Relaxed surfaces of Ba3Ag3Au2 (P-62m)

Miller indices refer to the conventional cell with roughly a = 8.2 Å, c = 4.3 Å. A slab's termination, or an adsorbate's site, needn't be the most stable one. Unless it was free, the lattice is the bulk crystal's, which may come from another functional.

A (11-20) slab (9 Ag, 6 Au and 9 Ba atoms), relaxed in r2SCAN with the first 8 atoms held:
24
Lattice="4.3583 0 0 0 14.269 0 0 0 26.8482" pbc="T T F"
Ag 0 4.867 12.019
Ag 0 9.402 12.019
Ag 0 0 12.211
Ba 2.179 2.492 13.391
Ba 2.179 11.777 13.391
Ba 2.179 7.134 13.587
Au 0 4.756 14.829
Au 0 9.513 14.829
Ag 0 2.245 7.895
Ag 0 12.024 7.895
Ba 2.179 4.568 9.313
Ba 2.179 9.701 9.313
Ba 2.179 0 9.451
Ag 0 7.134 10.41
Au 0 2.379 10.723
Au 0 11.89 10.723
Ag 0 2.117 15.994
Ag 0 12.151 15.994
Ag 0 7.134 16.405
Ba 2.179 4.491 17.435
Ba 2.179 9.778 17.435
Ba 2.179 0 17.875
Au 0 2.375 18.802
Au 0 11.894 18.802

A (11-20) slab (18 Ag, 12 Au and 18 Ba atoms), relaxed in r2SCAN with the first 22 atoms held:
48
Lattice="8.7165 0 0 0 14.269 0 0 0 28.1573" pbc="T T F"
Ag 0 4.867 12.019
Ag 4.358 4.867 12.019
Ag 0 9.402 12.019
Ag 4.358 9.402 12.019
Ag 0 0 12.211
Ag 4.358 0 12.211
Ba 2.179 2.492 13.391
Ba 6.537 2.492 13.391
Ba 2.179 11.777 13.391
Ba 6.537 11.777 13.391
Ba 2.179 7.134 13.587
Ba 6.537 7.134 13.587
Au 0 4.756 14.829
Au 4.358 4.756 14.829
Au 0 9.513 14.829
Au 4.358 9.513 14.829
Ag 0 2.267 16.138
Ag 4.358 2.267 16.138
Ag 0 12.002 16.138
Ag 4.358 12.002 16.138
Ag 0 7.134 16.33
Ag 4.358 7.134 16.33
Ag 0 2.235 7.918
Ag 0 12.034 7.918
Ba 2.148 4.609 9.355
Ba 6.569 4.609 9.355
Ba 2.148 9.66 9.355
Ba 6.569 9.66 9.355
Ba 2.151 0 9.525
Ba 6.566 0 9.525
Ag 0 7.134 10.411
Ag 4.358 7.134 10.405
Au 0 2.373 10.733
Au 4.358 2.385 10.659
Au 0 11.896 10.733
Au 4.358 11.884 10.659
Ba 2.136 4.563 17.448
Ba 6.58 4.563 17.448
Ba 2.136 9.706 17.448
Ba 6.58 9.706 17.448
Ba 2.245 0 18.008
Ba 6.471 0 18.008
Au 0 2.311 18.92
Au 4.358 2.81 18.938
Au 4.358 11.459 18.938
Au 0 11.958 18.92
Ag 4.358 5.765 19.44
Ag 4.358 8.504 19.44

A (11-21) slab (12 Ag, 8 Au and 12 Ba atoms), relaxed in r2SCAN with the first 16 atoms held:
32
Lattice="9.32 0 0 -1.603 9.1811 0 0 0 25.8717" pbc="T T F"
Au 7.717 5.485 10.894
Au 4.076 8.545 10.894
Ba 5.6 2.79 11.345
Ba 1.786 5.997 11.345
Ba 7.465 8.881 11.488
Ag 3.195 0.278 11.845
Ag -0.276 3.195 11.845
Ag 5.233 6.226 11.985
Au 7.717 1.789 13.887
Au 0.435 7.91 13.887
Ba 7.638 5.215 14.339
Ba 3.824 8.421 14.339
Ba 1.786 2.124 14.481
Ag 5.233 2.702 14.839
Ag 1.762 5.62 14.839
Ag 7.271 8.651 14.978
Au 5.76 3.078 8.124
Au 2.041 6.203 8.124
Ba 3.635 0.368 8.424
Ba -0.262 3.644 8.424
Ba 5.383 6.404 8.565
Ag 7.087 0.738 8.864
Ag 3.159 3.758 8.931
Ag -0.492 7.108 8.864
Au 4.074 1.128 16.852
Au 0.41 4.207 16.852
Ba 7.451 1.677 17.27
Ba 0.37 7.629 17.27
Ba 3.775 4.491 17.387
Ag 7.184 5.1 17.664
Ag 3.788 7.955 17.664
Ag 1.546 1.839 17.824

A (21-30) slab (12 Ag, 8 Au and 12 Ba atoms), relaxed in r2SCAN with the first 16 atoms held:
32
Lattice="4.3583 0 0 0 21.7962 0 0 0 25.5618" pbc="T T F"
Ag 0 8.846 10.597
Ba 2.179 16.112 10.599
Ag 0 4.031 11.328
Ba 2.179 11.516 11.284
Au 0 18.682 11.37
Ba 2.179 6.623 12.226
Ag 0 21.374 12.185
Au 0 14.012 12.269
Ba 2.179 2.101 13.296
Ag 0 16.631 13.293
Ag 0 11.815 14.024
Ba 2.179 19.3 13.981
Au 0 4.671 14.066
Ag 0 7.362 14.881
Ba 2.179 14.407 14.922
Au 0 0 14.965
Ba 2.179 8.438 8.086
Ag 0 18.039 8.636
Ba 2.179 3.765 8.722
Au 0 10.89 8.699
Au 0 6.216 9.492
Ag 0 13.524 9.509
Ba 2.179 20.606 9.562
Ag 0 1.489 10.169
Ag 0 17.107 15.96
Ag 0 2.67 16.053
Ba 2.179 9.957 16.209
Ba 2.179 5.406 16.655
Au 0 12.471 16.725
Ag 0 19.681 16.806
Ba 2.179 0.44 17.422
Au 0 7.796 17.634

A (22-41) slab (18 Ag, 12 Au and 18 Ba atoms), relaxed in r2SCAN with the first 16 atoms held:
48
Lattice="11.9936 0 0 3.5055 11.4698 0 0 0 25.7891" pbc="T T F"
Ag 7.234 2.533 11.624
Ag 4.537 6.178 11.624
Ag 13.569 10.041 11.798
Ba 13.062 6.567 11.933
Ba 10.098 10.572 11.933
Ba 3.763 2.785 12.111
Au 12.332 3.209 12.303
Au 6.673 10.855 12.303
Ag 10.401 4.877 13.486
Ag 7.704 8.522 13.486
Ag 1.237 0.916 13.66
Ba 9.76 1.447 13.795
Ba 4.236 8.911 13.795
Ba 6.931 5.129 13.973
Au 6.335 1.729 14.165
Au 3.506 5.553 14.165
Ag 10.168 1.417 7.887
Ag 4.327 9.31 7.887
Ba 6.75 1.797 8.319
Ba 3.692 5.93 8.319
Ba 12.879 9.531 8.461
Au 12.473 6.228 8.766
Au 9.602 10.108 8.766
Ag 4.054 0.249 9.777
Ag 1.423 3.804 9.777
Ag 10.393 7.691 9.924
Ba 9.923 4.246 10.044
Ba 6.961 8.249 10.044
Ag 6.357 4.705 10.094
Ba 0.617 0.457 10.225
Au 9.167 0.87 10.46
Au 3.512 8.512 10.46
Ag 13.502 7.308 15.189
Ag 10.935 10.777 15.189
Ag 4.391 3.25 15.596
Ba 12.865 3.825 15.672
Ba 7.418 11.185 15.672
Au 9.468 4.018 16.001
Ba 10.004 7.403 16.01
Au 6.61 7.88 16.001
Ag 10.512 1.592 17.047
Ag 4.595 9.587 17.047
Ag 7.401 5.477 17.255
Ba 7.16 2.082 17.383
Ba 4.084 6.238 17.383
Ba 13.237 9.796 17.547
Au 12.808 6.518 17.791
Au 9.977 10.344 17.791
